Relaxed structures: Imm2 Cu2GeTe3(101) on P63/mmc GaS(0001)

1 cell of Cu2GeTe3(101) on 4 of GaS(0001), with [1-1-1] along [11-20]; the film is strained by −1.6% and −1.7% in the plane and +1.3% along its normal. The learned potential PET-MAD placed the film on the substrate, for up to three pairs of terminations. DFT then relaxed up to 6 Å on each side of the interface, with the rest of the substrate held and the rest of the film rigid, and the same atoms of each slab alone.

The interface (8 Cu, 24 Ga, 4 Ge, 24 S and 12 Te atoms), relaxed in r2SCAN+rVV10:
72
Lattice="7.1568 0 0 -3.5784 6.198 0 0 0 48" pbc="T T F"
S 0 2.069 6.917
S 3.578 2.069 6.917
S -1.789 5.168 6.917
S 1.789 5.168 6.917
Ga 1.789 1.036 7.997
Ga 5.368 1.036 7.997
Ga 0 4.135 7.997
Ga 3.578 4.135 7.997
Ga 1.791 1.032 10.443
Ga 5.37 1.032 10.443
Ga 0.002 4.131 10.443
Ga 3.58 4.131 10.443
S 0 2.066 11.519
S 3.578 2.066 11.519
S -1.789 5.165 11.519
S 1.789 5.165 11.519
S 1.789 1.033 14.671
S 5.368 1.033 14.671
S 0 4.132 14.671
S 3.578 4.132 14.671
Ga 0 2.066 15.744
Ga 3.578 2.066 15.744
Ga -1.789 5.165 15.744
Ga 1.789 5.165 15.744
Ga 0 2.066 18.181
Ga 3.578 2.066 18.181
Ga -1.789 5.165 18.181
Ga 1.789 5.165 18.181
S 1.789 1.033 19.255
S 5.368 1.033 19.255
S 0 4.132 19.255
S 3.578 4.132 19.255
S 0 2.066 22.406
S 3.578 2.066 22.406
S -1.789 5.165 22.406
S 1.789 5.165 22.406
Ga 1.789 1.034 23.455
Ga 5.37 1.026 23.483
Ga 0.004 4.136 23.486
Ga 3.572 4.135 23.489
Ga 1.789 1.032 25.862
Ga 5.38 1.028 25.932
Ga -0.006 4.135 25.936
Ga 3.574 4.123 25.945
S 3.568 2.038 26.974
S 0.027 2.06 26.975
S -1.798 5.193 26.978
S 1.783 5.163 27.094
Ge 5.308 3.047 29.415
Cu 1.795 5.154 29.422
Cu 1.728 1.037 30.299
Te -0.547 5.142 30.538
Te 6.439 0.96 30.586
Te 2.925 3.181 30.565
Cu -0.541 1.026 33.106
Cu 3.01 3.137 33.091
Ge -0.564 5.081 33.202
Te 4.252 1.112 33.993
Te 0.695 2.999 34.097
Te 4.14 5.17 34.077
Cu 0.655 3.119 36.617
Cu -2.951 5.189 36.597
Ge 4.162 0.959 36.704
Te -1.729 3.151 37.49
Te 1.73 1.037 37.567
Te 1.874 5.097 37.576
Cu 1.82 1.015 40.116
Cu 1.806 5.161 40.123
Ge 5.37 3.059 40.232
Te -0.537 0.967 41.084
Te 2.934 3.09 41.078
Te -0.562 5.176 41.061

The strained slab of Imm2 Cu2GeTe3(101) alone (8 Cu, 4 Ge and 12 Te atoms), relaxed in r2SCAN+rVV10:
24
Lattice="7.1568 0 0 -3.5784 6.198 0 0 0 25.6" pbc="T T F"
Ge -1.708 3.174 6.83
Cu 1.89 5.242 7.947
Cu 1.858 1.125 7.952
Te -0.57 1.196 8.214
Te 3.16 3.172 8.206
Te -0.547 5.187 8.243
Cu 3.043 3.152 10.746
Cu -0.529 1.091 10.754
Ge -0.6 5.097 10.911
Te 4.263 1.128 11.66
Te 0.727 3.041 11.768
Te 4.107 5.217 11.755
Cu 0.662 3.134 14.289
Cu -2.945 5.203 14.269
Ge 4.169 0.974 14.376
Te 1.736 1.051 15.239
Te -1.722 3.165 15.162
Te 1.881 5.111 15.248
Cu 1.827 1.03 17.788
Cu 1.813 5.175 17.795
Ge 5.377 3.073 17.904
Te -0.555 5.19 18.733
Te -0.53 0.982 18.756
Te 2.941 3.105 18.75
